Relaxed structures from a DFT study of N in place of O at the 180° domain wall on (010) in polar orthorhombic (Pca21) HfO2

They can include metastable forms and reference structures, such as a clean host or a free molecule. Learned potentials proposed many of the starting structures, and made any amorphous part.

The defect with the wall at one place (Hf56NO111, charge -1), relaxed in r2SCAN+rVV10:
168
Lattice="5.0433 5.2312 0 -5.0433 5.2312 0 -0.0003 0.0004 35.0607" pbc="T T T"
O -1.281 1.367 0.232
O -3.803 6.475 0.233
O 1.24 6.475 0.233
O -1.281 6.598 0.232
Hf 0.02 2.794 1.154
Hf -2.502 5.05 1.154
Hf 2.542 5.05 1.154
Hf 0.02 8.025 1.153
O -3.148 3.28 2.114
O 1.895 3.28 2.114
O -0.626 4.566 2.113
O -0.626 9.797 2.113
O -0.617 1.948 2.885
O -3.138 5.9 2.885
O 1.905 5.9 2.885
O -0.617 7.179 2.885
Hf 0.04 0.176 3.845
Hf 0.04 5.407 3.845
Hf -2.481 7.673 3.845
Hf 2.562 7.673 3.845
O -1.221 3.853 4.788
O -3.742 3.998 4.788
O 1.301 3.997 4.788
O -1.221 9.084 4.788
O 1.297 1.381 5.214
O -1.224 6.47 5.214
O 3.819 6.47 5.215
O 1.297 6.612 5.214
Hf 0.041 2.794 6.171
Hf -2.481 5.058 6.172
Hf 2.562 5.058 6.173
Hf 0.04 8.025 6.172
O -3.138 3.285 7.118
O 1.905 3.285 7.118
O -0.616 4.569 7.117
O -0.616 9.8 7.118
O -0.633 1.953 7.889
O -3.154 5.903 7.889
O 1.889 5.903 7.889
O -0.633 7.184 7.889
Hf 0.015 0.185 8.863
Hf 0.015 5.415 8.862
Hf -2.507 7.673 8.864
Hf 2.537 7.673 8.863
O 1.233 3.866 9.771
O -1.289 3.993 9.77
O 3.755 3.993 9.77
O 1.233 9.097 9.77
O 1.264 1.371 10.224
O -1.257 6.488 10.223
O 3.786 6.488 10.225
O 1.264 6.602 10.223
Hf -0.033 2.803 11.174
Hf -2.553 5.057 11.173
Hf 2.489 5.059 11.174
Hf -0.032 8.034 11.171
O -1.908 3.285 12.108
O 3.14 3.288 12.106
O 0.615 4.577 12.106
O 0.617 9.806 12.106
O 0.62 1.951 12.874
O -1.9 5.914 12.873
O 3.139 5.913 12.877
O 0.62 7.183 12.876
Hf -0.041 0.18 13.86
Hf -0.037 5.417 13.866
Hf -2.558 7.681 13.861
Hf 2.477 7.682 13.868
O 1.217 3.857 14.779
O -1.312 4.012 14.782
O 3.737 4.01 14.787
O 1.209 9.087 14.794
O -1.288 1.391 15.207
O -3.808 6.468 15.196
O 1.233 6.474 15.211
O -1.287 6.627 15.204
Hf -0.032 2.798 16.177
Hf -2.558 5.069 16.197
Hf 2.49 5.061 16.204
Hf -0.047 8.039 16.209
O -1.867 3.305 17.134
O 3.164 3.308 17.14
O 0.642 4.565 17.124
O -4.37 4.552 17.16
O 0.666 1.933 17.833
O -1.832 5.931 17.865
O 3.174 5.933 17.881
O 0.67 7.167 17.88
Hf 0.002 0.202 18.911
Hf -0.009 5.412 18.867
Hf -2.566 7.643 18.922
Hf 2.504 7.681 18.865
O 1.248 3.902 19.79
O -1.273 3.991 19.799
O 3.772 3.996 19.844
O 1.241 9.057 19.83
O -1.317 1.384 20.237
N -3.801 6.485 20.241
O 1.247 6.472 20.241
O -1.232 6.602 20.234
Hf 0.009 2.758 21.156
Hf -2.557 5.087 21.153
Hf 2.503 5.058 21.182
Hf -0.008 8.021 21.193
O -1.87 3.278 22.173
O 0.681 4.53 22.175
O -1.858 8.522 22.179
O 0.661 9.755 22.204
O 0.625 1.942 22.949
O -1.871 5.906 22.91
O 3.172 5.894 22.919
O 0.651 7.148 22.915
Hf 2.496 7.673 23.847
Hf -0.032 0.168 23.869
Hf -0.034 5.388 23.853
Hf -2.56 7.663 23.859
O 1.237 3.836 24.856
O -1.284 3.995 24.853
O 3.757 3.992 24.852
O 1.239 9.063 24.856
O -1.305 1.383 25.267
O -3.822 6.446 25.273
O 1.213 6.441 25.26
O -1.305 6.612 25.258
Hf -0.032 2.776 26.194
Hf -2.552 5.05 26.196
Hf 2.488 5.055 26.192
Hf -0.032 8.004 26.19
O -1.867 3.297 27.202
O 3.175 3.296 27.199
O 0.652 4.532 27.202
O 0.653 9.763 27.201
O 0.639 1.927 27.929
O -1.881 5.906 27.928
O 3.16 5.904 27.929
O 0.641 7.157 27.926
Hf -0.042 0.164 28.881
Hf -0.042 5.396 28.883
Hf -2.564 7.669 28.882
Hf 2.479 7.667 28.883
O 1.224 3.839 29.861
O -1.298 3.996 29.861
O 3.745 3.995 29.861
O 1.224 9.07 29.861
O -1.311 1.38 30.277
O -3.833 6.455 30.277
O 1.211 6.455 30.277
O -1.311 6.612 30.277
Hf -0.045 2.783 31.214
Hf -2.567 5.053 31.215
Hf 2.477 5.053 31.215
Hf -0.046 8.015 31.215
O -1.906 3.283 32.189
O 3.137 3.283 32.189
O 0.615 4.556 32.189
O 0.615 9.787 32.189
O 0.62 1.947 32.957
O -1.902 5.893 32.957
O 3.141 5.893 32.957
O 0.62 7.178 32.957
Hf -0.028 0.177 33.905
Hf -0.028 5.408 33.905
Hf -2.55 7.664 33.906
Hf 2.493 7.664 33.906
O -1.251 3.862 34.84
O -3.772 3.981 34.839
O 1.271 3.981 34.839
O -1.251 9.094 34.84

The defect with the wall at one place (Hf56NO111, charge -1), relaxed in r2SCAN+rVV10:
168
Lattice="5.0433 5.2312 0 -5.0433 5.2312 0 -0.0003 0.0004 35.0607" pbc="T T T"
O 1.198 1.246 0.216
O 1.197 6.477 0.216
O -1.324 6.591 0.217
O 3.718 6.591 0.216
Hf -0.029 2.791 1.166
Hf -2.549 5.045 1.166
Hf 2.493 5.046 1.163
Hf -0.027 8.021 1.166
O 1.844 3.273 2.099
O -0.675 4.563 2.1
O 4.365 4.561 2.099
O 1.846 8.502 2.099
O -0.682 1.934 2.865
O -3.202 5.898 2.867
O 1.842 5.896 2.869
O -0.678 7.166 2.869
Hf -0.024 0.167 3.854
Hf -0.016 5.397 3.861
Hf -2.542 7.668 3.853
Hf 2.499 7.663 3.858
O -1.27 3.836 4.775
O -3.799 3.992 4.772
O 1.252 3.992 4.786
O -1.276 9.069 4.779
O 1.225 1.381 5.189
O -1.295 6.457 5.199
O 3.748 6.453 5.196
O 1.228 6.606 5.203
Hf -0.025 2.78 6.189
Hf -2.551 5.05 6.169
Hf 2.508 5.041 6.201
Hf -0.029 8.019 6.196
O -0.715 4.544 7.127
O 4.34 4.54 7.132
O 1.819 8.514 7.116
O 1.788 3.296 7.151
O -3.249 5.916 7.825
O -0.75 1.918 7.857
O 1.791 5.912 7.872
O -0.713 7.147 7.873
Hf -0.017 0.205 8.914
Hf -0.043 5.398 8.857
Hf -2.584 7.646 8.903
Hf 2.469 7.668 8.86
O -1.309 3.857 9.791
O 1.221 4.023 9.821
O -1.31 9.083 9.836
O 1.213 9.178 9.783
N 1.218 1.364 10.233
O -1.265 6.464 10.229
O 3.693 6.477 10.226
O 1.214 6.607 10.233
Hf -0.025 2.761 11.145
Hf -2.591 5.09 11.149
Hf 2.469 5.059 11.184
Hf -0.042 8.021 11.174
O 1.799 3.325 12.196
O -0.712 4.571 12.165
O 4.32 4.557 12.171
O 1.781 8.549 12.167
O -0.711 1.942 12.901
O -3.207 5.907 12.94
O 1.81 5.931 12.907
O -0.711 7.186 12.911
Hf -0.035 5.407 13.838
Hf 2.496 7.691 13.845
Hf -0.022 0.185 13.852
Hf -2.55 7.681 13.861
O -1.298 3.853 14.845
O -3.819 4.013 14.847
O 1.222 4.017 14.848
O -1.296 9.087 14.844
O 1.24 1.402 15.264
O -1.277 6.466 15.258
O 3.766 6.468 15.25
O 1.248 6.638 15.251
Hf -0.03 2.798 16.188
Hf -2.55 5.072 16.186
Hf 2.493 5.076 16.182
Hf -0.026 8.024 16.184
O 1.808 3.317 17.193
O -0.715 4.552 17.194
O 4.33 4.552 17.191
O 1.809 8.547 17.194
O -0.701 1.943 17.92
O -3.221 5.922 17.921
O 1.82 5.923 17.918
O -0.699 7.175 17.921
Hf -0.018 0.18 18.873
Hf -0.018 5.413 18.875
Hf -2.54 7.684 18.873
Hf 2.503 7.683 18.875
O -1.284 3.853 19.853
O -3.806 4.01 19.853
O 1.238 4.01 19.853
O -1.284 9.084 19.853
O 1.251 1.394 20.268
O -1.271 6.469 20.269
O 3.772 6.468 20.268
O 1.251 6.625 20.269
Hf -0.015 2.795 21.207
Hf -2.536 5.065 21.206
Hf 2.507 5.065 21.207
Hf -0.015 8.027 21.207
O 1.847 3.293 22.18
O -0.676 4.566 22.181
O 4.368 4.566 22.181
O 1.847 8.524 22.18
O -0.68 1.956 22.948
O -3.202 5.902 22.948
O 1.841 5.902 22.948
O -0.68 7.187 22.949
Hf -0.032 0.184 23.898
Hf -0.032 5.415 23.898
Hf -2.553 7.672 23.897
Hf 2.49 7.672 23.897
O 1.19 3.868 24.831
O -1.331 3.986 24.832
O 3.712 3.986 24.832
O 1.19 9.099 24.831
O 1.222 1.373 25.285
O -1.3 6.481 25.284
O 3.743 6.481 25.284
O 1.222 6.604 25.285
Hf -0.08 2.798 26.207
Hf -2.602 5.054 26.206
Hf 2.442 5.054 26.206
Hf -0.08 8.029 26.207
O -1.955 3.283 27.166
O 3.088 3.283 27.166
O 0.567 4.568 27.166
O 0.567 9.799 27.166
O 0.557 1.949 27.938
O -1.964 5.901 27.937
O 3.079 5.901 27.937
O 0.557 7.18 27.938
Hf -0.1 0.176 28.898
Hf -0.1 5.407 28.898
Hf -2.622 7.673 28.897
Hf 2.422 7.673 28.898
O 1.16 3.851 29.841
O -1.361 3.996 29.841
O 3.682 3.996 29.841
O 1.16 9.082 29.841
O 1.165 1.236 30.267
O 1.165 6.467 30.267
O -1.357 6.61 30.267
O 3.686 6.61 30.267
Hf -0.1 2.79 31.225
Hf -2.622 5.054 31.224
Hf 2.421 5.054 31.225
Hf -0.101 8.021 31.225
O -1.966 3.28 32.17
O 3.077 3.28 32.17
O 0.556 4.564 32.17
O 0.557 9.795 32.171
O 0.572 1.946 32.942
O -1.949 5.896 32.942
O 3.094 5.896 32.941
O 0.572 7.177 32.942
Hf -0.075 0.176 33.917
Hf -0.076 5.407 33.916
Hf -2.597 7.664 33.916
Hf 2.446 7.664 33.915
O -1.293 3.856 34.823
O -3.815 3.983 34.824
O 1.228 3.983 34.823
O -1.294 9.087 34.823

The defect with the wall at one place (Hf56NO111, charge -1), relaxed in r2SCAN+rVV10:
168
Lattice="5.0433 5.2312 0 -5.0433 5.2312 0 -0.0003 0.0004 35.0607" pbc="T T T"
O -1.269 1.369 0.225
O -3.791 6.482 0.226
O 1.253 6.481 0.226
O -1.269 6.601 0.225
Hf 0.031 2.799 1.161
Hf -2.491 5.054 1.161
Hf 2.553 5.054 1.161
Hf 0.031 8.03 1.161
O -3.137 3.283 2.107
O 1.906 3.283 2.107
O -0.615 4.571 2.107
O -0.614 9.803 2.107
O -0.612 1.949 2.878
O -3.132 5.906 2.878
O 1.911 5.906 2.878
O -0.612 7.18 2.878
Hf 0.047 0.179 3.852
Hf 0.047 5.41 3.852
Hf -2.475 7.678 3.853
Hf 2.569 7.677 3.852
O -1.209 3.855 4.782
O -3.73 4.002 4.782
O 1.313 4.003 4.781
O -1.209 9.088 4.781
O 1.3 1.385 5.208
O -1.221 6.474 5.208
O 3.822 6.475 5.209
O 1.3 6.616 5.208
Hf 0.049 2.799 6.181
Hf -2.472 5.061 6.18
Hf 2.569 5.062 6.18
Hf 0.049 8.031 6.178
O -3.132 3.288 7.115
O 1.916 3.286 7.11
O -0.605 4.576 7.112
O -0.608 9.806 7.11
O -0.632 1.955 7.886
O -3.152 5.91 7.88
O 1.892 5.91 7.884
O -0.629 7.185 7.881
Hf 0.019 0.187 8.868
Hf 0.021 5.422 8.873
Hf -2.498 7.676 8.868
Hf 2.536 7.676 8.875
O 1.24 3.868 9.758
O -1.289 4 9.76
O 3.761 3.997 9.764
O 1.234 9.102 9.771
O 1.269 1.369 10.212
O -1.254 6.495 10.219
O 3.789 6.49 10.223
O 1.265 6.607 10.225
Hf -0.023 2.805 11.162
Hf -2.547 5.061 11.18
Hf 2.499 5.051 11.19
Hf -0.034 8.047 11.192
O -1.893 3.286 12.099
O 3.141 3.289 12.103
O -4.395 4.571 12.124
O 0.617 4.583 12.088
O 0.627 1.951 12.843
O -1.865 5.914 12.871
O 3.138 5.914 12.889
O 0.637 7.184 12.886
Hf -0.007 0.206 13.898
Hf -0.017 5.415 13.853
Hf -2.574 7.64 13.908
Hf 2.495 7.678 13.853
O 1.241 3.907 14.77
O -1.279 3.986 14.778
O 3.766 3.991 14.825
O 1.235 9.062 14.81
O -1.321 1.382 15.226
N -3.806 6.487 15.228
O 1.242 6.476 15.231
O -1.237 6.6 15.223
Hf 0.003 2.76 16.139
Hf -2.561 5.088 16.136
Hf 2.498 5.058 16.165
Hf -0.013 8.022 16.175
O -1.878 3.278 17.154
O 0.674 4.532 17.157
O -1.865 8.521 17.162
O 0.653 9.757 17.186
O 0.617 1.944 17.933
O -1.879 5.905 17.894
O 3.164 5.893 17.904
O 0.644 7.151 17.9
Hf -0.039 5.389 18.836
Hf -2.565 7.663 18.843
Hf 2.491 7.673 18.83
Hf -0.036 0.168 18.852
O 1.234 3.836 19.838
O -1.287 3.995 19.836
O 3.754 3.993 19.835
O 1.235 9.064 19.839
O -1.309 1.383 20.249
O 1.21 6.441 20.242
O -1.308 6.613 20.241
O -3.826 6.446 20.255
Hf -0.035 2.776 21.177
Hf -2.555 5.051 21.179
Hf 2.485 5.056 21.175
Hf -0.034 8.004 21.173
O -1.865 3.299 22.187
O 3.176 3.299 22.184
O 0.654 4.531 22.187
O 0.655 9.761 22.186
O 0.639 1.926 22.91
O -1.881 5.907 22.909
O 3.161 5.906 22.91
O 0.641 7.156 22.907
Hf -0.045 0.164 23.864
Hf -0.044 5.396 23.865
Hf -2.566 7.67 23.864
Hf 2.477 7.669 23.866
O 1.222 3.835 24.851
O -1.3 4.001 24.85
O 3.743 4.001 24.85
O 1.222 9.065 24.851
O -1.313 1.388 25.256
O -3.835 6.448 25.256
O 1.209 6.448 25.256
O -1.313 6.619 25.256
Hf -0.043 2.78 26.201
Hf -2.565 5.057 26.202
Hf 2.479 5.057 26.202
Hf -0.043 8.012 26.201
O -1.878 3.3 27.196
O 3.165 3.3 27.196
O 0.643 4.539 27.196
O 0.643 9.77 27.196
O 0.64 1.928 27.921
O -1.882 5.912 27.921
O 3.161 5.912 27.921
O 0.64 7.159 27.921
Hf -0.043 0.169 28.89
Hf -0.043 5.4 28.89
Hf -2.565 7.673 28.891
Hf 2.478 7.673 28.891
O 1.22 3.842 29.855
O -1.302 4.001 29.855
O 3.741 4.001 29.855
O 1.22 9.074 29.855
O -1.306 1.384 30.27
O -3.828 6.46 30.27
O 1.215 6.46 30.27
O -1.307 6.615 30.27
Hf -0.045 2.789 31.222
Hf -2.567 5.057 31.223
Hf 2.477 5.057 31.223
Hf -0.045 8.02 31.222
O -1.905 3.285 32.183
O 3.138 3.285 32.183
O 0.616 4.562 32.182
O 0.616 9.793 32.182
O 0.63 1.949 32.95
O -1.893 5.899 32.95
O 3.151 5.899 32.95
O 0.629 7.181 32.95
Hf -0.019 0.181 33.913
Hf -0.019 5.412 33.913
Hf -2.541 7.669 33.913
Hf 2.503 7.669 33.913
O -1.239 3.864 34.833
O -3.76 3.987 34.833
O 1.283 3.987 34.833
O -1.239 9.095 34.834

The defect with the wall at one place (Hf56NO111, charge -1), relaxed in r2SCAN+rVV10:
168
Lattice="5.0433 5.2312 0 -5.0433 5.2312 0 -0.0003 0.0004 35.0607" pbc="T T T"
O -1.264 1.366 0.225
O -3.786 6.478 0.225
O 1.257 6.479 0.225
O -1.264 6.597 0.225
Hf 0.036 2.795 1.16
Hf -2.486 5.05 1.16
Hf 2.558 5.05 1.16
Hf 0.036 8.026 1.16
O -3.132 3.279 2.108
O 1.911 3.279 2.108
O -0.611 4.566 2.108
O -0.61 9.797 2.108
O -0.604 1.942 2.876
O -3.126 5.902 2.876
O 1.917 5.902 2.876
O -0.604 7.174 2.876
Hf 0.058 0.172 3.851
Hf 0.057 5.403 3.85
Hf -2.464 7.673 3.851
Hf 2.579 7.673 3.85
O -1.197 3.844 4.787
O -3.718 4 4.787
O 1.325 4.001 4.786
O -1.197 9.076 4.787
O 1.311 1.384 5.204
O -1.21 6.46 5.204
O 3.832 6.46 5.203
O 1.311 6.615 5.204
Hf 0.056 2.788 6.182
Hf -2.463 5.057 6.183
Hf 2.579 5.058 6.181
Hf 0.058 8.018 6.182
O -3.143 3.293 7.135
O 1.899 3.295 7.133
O -0.619 4.551 7.135
O -0.623 9.78 7.134
O -0.638 1.923 7.861
O -3.156 5.92 7.862
O 1.887 5.919 7.865
O -0.633 7.156 7.865
Hf 0.047 0.171 8.869
Hf 0.054 5.402 8.875
Hf -2.471 7.678 8.868
Hf 2.569 7.672 8.874
O -1.196 3.84 9.791
O -3.723 4.002 9.791
O 1.327 4.003 9.8
O -1.201 9.073 9.795
O 1.302 1.387 10.203
O -1.218 6.466 10.214
O 3.825 6.462 10.211
O 1.304 6.613 10.219
Hf 0.058 2.791 11.203
Hf 2.588 5.046 11.214
Hf -2.469 5.057 11.186
Hf 0.052 8.031 11.212
O -3.13 3.284 12.126
O 1.89 3.291 12.146
O -0.613 4.567 12.124
O -0.605 9.794 12.13
O -0.656 1.944 12.889
O -3.153 5.917 12.854
O 1.888 5.912 12.901
O -0.622 7.171 12.905
Hf 0.053 0.223 13.925
Hf 0.029 5.416 13.871
Hf -2.514 7.655 13.919
Hf 2.543 7.67 13.879
O 1.26 3.921 14.791
O -1.271 3.987 14.779
O 3.782 3.992 14.823
O 1.25 9.081 14.791
N 1.279 1.373 15.25
O 3.76 6.496 15.25
O -1.199 6.485 15.258
O 1.28 6.601 15.257
Hf 0.004 2.779 16.146
Hf -2.561 5.098 16.142
Hf 2.502 5.054 16.175
Hf -0.008 8.036 16.175
O -1.913 3.272 17.138
O 3.164 3.287 17.155
O 0.651 4.555 17.154
O 0.626 9.784 17.164
O -1.909 5.899 17.918
O 3.136 5.891 17.927
O 0.614 7.174 17.921
O 0.592 1.964 17.951
Hf -0.048 5.403 18.845
Hf -2.574 7.669 18.849
Hf 2.481 7.679 18.834
Hf -0.046 0.18 18.856
O 1.227 3.85 19.839
O -1.294 3.998 19.834
O 3.747 3.996 19.836
O 1.228 9.079 19.835
O -1.314 6.618 20.249
O -1.313 1.388 20.256
O -3.831 6.458 20.262
O 1.206 6.455 20.25
Hf -0.04 2.784 21.179
Hf -2.56 5.058 21.18
Hf 2.481 5.063 21.177
Hf -0.039 8.014 21.175
O -1.873 3.305 22.186
O 3.169 3.306 22.185
O 0.646 4.539 22.187
O 0.648 9.769 22.186
O 0.632 1.934 22.913
O -1.888 5.912 22.912
O 3.154 5.911 22.913
O 0.634 7.164 22.911
Hf -0.049 0.17 23.866
Hf -0.049 5.402 23.867
Hf -2.57 7.675 23.866
Hf 2.473 7.674 23.867
O 1.219 3.84 24.851
O -1.303 4.005 24.851
O 3.741 4.005 24.851
O 1.219 9.071 24.851
O -1.315 1.392 25.258
O -3.837 6.453 25.257
O 1.206 6.453 25.258
O -1.316 6.624 25.257
Hf -0.045 2.784 26.202
Hf -2.567 5.061 26.202
Hf 2.476 5.061 26.202
Hf -0.046 8.015 26.202
O -1.88 3.303 27.196
O 3.163 3.303 27.196
O 0.641 4.542 27.196
O 0.641 9.773 27.196
O 0.638 1.931 27.922
O -1.883 5.914 27.922
O 3.16 5.914 27.922
O 0.638 7.162 27.922
Hf -0.043 0.171 28.891
Hf -0.043 5.402 28.891
Hf -2.565 7.674 28.891
Hf 2.478 7.674 28.891
O 1.22 3.844 29.855
O -1.302 4.001 29.855
O 3.742 4.001 29.855
O 1.22 9.075 29.855
O -1.306 1.385 30.271
O -3.828 6.461 30.271
O 1.216 6.461 30.271
O -1.306 6.616 30.271
Hf -0.044 2.788 31.222
Hf -2.565 5.057 31.222
Hf 2.478 5.057 31.222
Hf -0.044 8.02 31.222
O -1.903 3.284 32.182
O 3.14 3.284 32.182
O 0.618 4.561 32.182
O 0.618 9.792 32.182
O 0.632 1.948 32.95
O -1.889 5.897 32.95
O 3.154 5.897 32.95
O 0.632 7.179 32.95
Hf -0.015 0.179 33.913
Hf -0.015 5.41 33.913
Hf -2.537 7.666 33.913
Hf 2.507 7.666 33.913
O -1.234 3.861 34.833
O -3.755 3.984 34.833
O 1.288 3.984 34.833
O -1.234 9.092 34.833

The defect with the wall at one place (Hf56NO111, charge -1), relaxed in r2SCAN+rVV10:
168
Lattice="5.0433 5.2312 0 -5.0433 5.2312 0 -0.0003 0.0004 35.0607" pbc="T T T"
O 1.189 1.247 0.221
O 1.189 6.478 0.221
O -1.333 6.597 0.221
O 3.711 6.597 0.221
Hf -0.033 2.793 1.157
Hf -2.554 5.049 1.157
Hf 2.489 5.049 1.157
Hf -0.033 8.024 1.157
O 1.841 3.277 2.105
O -0.681 4.563 2.105
O 4.363 4.563 2.105
O 1.841 8.509 2.105
O -0.675 1.94 2.872
O -3.197 5.899 2.872
O 1.846 5.9 2.872
O -0.675 7.171 2.873
Hf -0.013 0.168 3.848
Hf -0.014 5.4 3.848
Hf -2.535 7.669 3.848
Hf 2.508 7.67 3.847
O -1.268 3.84 4.785
O -3.79 3.996 4.785
O 1.253 3.997 4.784
O -1.269 9.071 4.785
O 1.239 1.381 5.2
O -1.282 6.456 5.2
O 3.76 6.455 5.199
O 1.24 6.611 5.2
Hf -0.016 2.782 6.181
Hf -2.535 5.052 6.181
Hf 2.506 5.053 6.179
Hf -0.015 8.012 6.181
O 1.824 3.291 7.133
O -0.695 4.544 7.135
O 4.344 4.542 7.133
O 1.826 8.52 7.134
O -0.713 1.916 7.858
O -3.232 5.915 7.859
O 1.812 5.913 7.861
O -0.708 7.148 7.861
Hf -0.027 0.163 8.867
Hf -0.018 5.393 8.874
Hf -2.544 7.671 8.866
Hf 2.496 7.666 8.872
O -1.268 3.828 9.794
O -3.797 3.998 9.791
O 1.254 3.999 9.805
O -1.274 9.061 9.799
O 1.227 1.384 10.198
O 3.75 6.448 10.206
O -1.293 6.452 10.209
O 1.229 6.609 10.213
Hf -0.021 2.779 11.206
Hf -2.547 5.05 11.187
Hf 2.513 5.04 11.217
Hf -0.025 8.018 11.213
O -0.71 4.544 12.143
O 4.344 4.54 12.148
O 1.824 8.513 12.133
O 1.793 3.295 12.167
O -3.247 5.917 12.84
O -0.747 1.915 12.873
O 1.794 5.913 12.888
O -0.711 7.145 12.889
Hf -0.013 0.205 13.931
Hf -0.039 5.398 13.875
Hf -2.579 7.645 13.919
Hf 2.474 7.667 13.876
O -1.304 3.86 14.802
O 1.226 4.019 14.832
O -1.304 9.087 14.846
O 1.218 9.175 14.793
O -1.259 6.471 15.249
O 3.7 6.483 15.246
N 1.226 1.357 15.251
O 1.221 6.6 15.253
Hf -0.014 2.763 16.158
Hf -2.58 5.087 16.162
Hf 2.48 5.054 16.197
Hf -0.031 8.025 16.188
O 1.843 3.306 17.187
O -0.668 4.589 17.154
O 4.359 4.574 17.162
O 1.82 8.53 17.158
O -0.682 1.961 17.936
O 1.841 5.911 17.943
O -0.68 7.204 17.947
O -3.18 5.887 17.974
Hf -0.028 0.194 18.866
Hf -0.039 5.413 18.852
Hf -2.554 7.671 18.876
Hf 2.49 7.682 18.861
O 1.192 3.878 19.826
O -1.329 3.986 19.823
O 3.717 3.992 19.823
O 1.194 9.108 19.824
O 1.221 1.383 20.288
O -1.295 6.483 20.281
O 3.747 6.488 20.274
O 1.228 6.616 20.276
Hf -0.081 2.806 21.178
Hf -2.601 5.062 21.174
Hf 2.441 5.066 21.171
Hf -0.078 8.033 21.174
O -1.95 3.297 22.163
O 3.092 3.296 22.16
O 0.572 4.571 22.163
O 0.573 9.8 22.163
O 0.547 1.96 22.933
O -1.974 5.905 22.93
O 3.071 5.905 22.928
O 0.549 7.19 22.93
Hf -0.11 0.183 23.864
Hf -0.111 5.415 23.866
Hf -2.632 7.68 23.863
Hf 2.411 7.679 23.865
O 1.159 3.855 24.842
O -1.362 4.005 24.842
O 3.681 4.006 24.841
O 1.159 9.086 24.842
O 1.148 1.234 25.259
O 1.148 6.466 25.258
O -1.374 6.626 25.258
O 3.669 6.626 25.258
Hf -0.104 2.792 26.196
Hf -2.627 5.067 26.196
Hf 2.417 5.066 26.196
Hf -0.105 8.024 26.197
O -1.944 3.308 27.189
O 3.1 3.308 27.189
O 0.579 4.549 27.189
O 0.578 9.781 27.189
O 0.572 1.938 27.919
O -1.949 5.918 27.919
O 3.094 5.918 27.919
O 0.572 7.169 27.919
Hf -0.107 0.176 28.886
Hf -0.107 5.407 28.886
Hf -2.629 7.679 28.886
Hf 2.415 7.679 28.886
O 1.156 3.848 29.85
O -1.366 4.005 29.85
O 3.678 4.005 29.85
O 1.156 9.079 29.85
O 1.151 1.234 30.266
O 1.151 6.465 30.266
O -1.37 6.619 30.266
O 3.673 6.619 30.266
Hf -0.108 2.791 31.218
Hf -2.63 5.059 31.217
Hf 2.413 5.059 31.217
Hf -0.108 8.023 31.218
O -1.969 3.286 32.178
O 3.074 3.286 32.178
O 0.553 4.563 32.178
O 0.553 9.794 32.178
O 0.565 1.949 32.945
O -1.956 5.899 32.945
O 3.087 5.899 32.945
O 0.565 7.181 32.945
Hf -0.082 0.179 33.909
Hf -0.082 5.41 33.909
Hf -2.604 7.667 33.908
Hf 2.439 7.667 33.908
O -1.302 3.861 34.829
O -3.824 3.984 34.829
O 1.22 3.984 34.829
O -1.302 9.092 34.829
